Relaxed structures: P63/mmc Zr(0001) on Pnma Sb2Se3(100)

15 cells of Zr(0001) on 3 of Sb2Se3(100), with [25-70] along [001]; the film is strained by +3.6% and −1.2% in the plane and −1.0% along its normal. The learned potential PET-MAD placed the film on the substrate, for up to three pairs of terminations. DFT then relaxed up to 6 Å on each side of the interface, with the rest of the substrate held and the rest of the film rigid, and the same atoms of each slab alone.

The strained slab of P63/mmc Zr(0001) alone (Zr75), relaxed in r2SCAN+rVV10:
75
Lattice="0 11.6356 0 -11.9745 0 0 0 0 23.04" pbc="T T F"
Zr -0.873 0.261 6.527
Zr -9.654 1.037 6.527
Zr -6.461 1.813 6.527
Zr -3.268 2.588 6.527
Zr -0.074 3.364 6.527
Zr -8.856 4.14 6.527
Zr -5.663 4.915 6.527
Zr -2.469 5.691 6.527
Zr -11.251 6.467 6.527
Zr -8.057 7.243 6.527
Zr -4.864 8.018 6.527
Zr -1.671 8.794 6.527
Zr -10.452 9.57 6.527
Zr -7.259 10.345 6.527
Zr -4.066 11.121 6.527
Zr -5.851 0.022 8.935
Zr -2.658 0.798 8.935
Zr -11.439 1.573 8.935
Zr -8.246 2.349 8.935
Zr -5.053 3.125 8.935
Zr -1.86 3.901 8.935
Zr -10.641 4.676 8.935
Zr -7.448 5.452 8.935
Zr -4.255 6.228 8.935
Zr -1.061 7.003 8.935
Zr -9.843 7.779 8.935
Zr -6.649 8.555 8.935
Zr -3.456 9.331 8.935
Zr -0.263 10.106 8.935
Zr -9.044 10.882 8.935
Zr -0.885 0.27 11.516
Zr -9.666 1.046 11.516
Zr -6.473 1.822 11.516
Zr -3.28 2.597 11.516
Zr -0.086 3.373 11.516
Zr -8.868 4.149 11.516
Zr -5.674 4.924 11.516
Zr -2.481 5.7 11.516
Zr -11.262 6.476 11.516
Zr -8.069 7.252 11.516
Zr -4.876 8.027 11.516
Zr -1.683 8.803 11.516
Zr -10.464 9.579 11.516
Zr -7.271 10.354 11.516
Zr -4.078 11.13 11.516
Zr -5.849 0.019 14.106
Zr -2.655 0.795 14.106
Zr -11.437 1.571 14.106
Zr -8.243 2.346 14.106
Zr -5.05 3.122 14.106
Zr -1.857 3.898 14.106
Zr -10.638 4.673 14.106
Zr -7.445 5.449 14.106
Zr -4.252 6.225 14.106
Zr -1.059 7.001 14.106
Zr -9.84 7.776 14.106
Zr -6.647 8.552 14.106
Zr -3.454 9.328 14.106
Zr -0.261 10.104 14.106
Zr -9.042 10.879 14.106
Zr -0.871 0.258 16.513
Zr -9.652 1.034 16.513
Zr -6.459 1.81 16.513
Zr -3.266 2.586 16.513
Zr -0.072 3.361 16.513
Zr -8.854 4.137 16.513
Zr -5.661 4.913 16.513
Zr -2.467 5.688 16.513
Zr -11.249 6.464 16.513
Zr -8.056 7.24 16.513
Zr -4.862 8.015 16.513
Zr -1.669 8.791 16.513
Zr -10.45 9.567 16.513
Zr -7.257 10.343 16.513
Zr -4.064 11.118 16.513
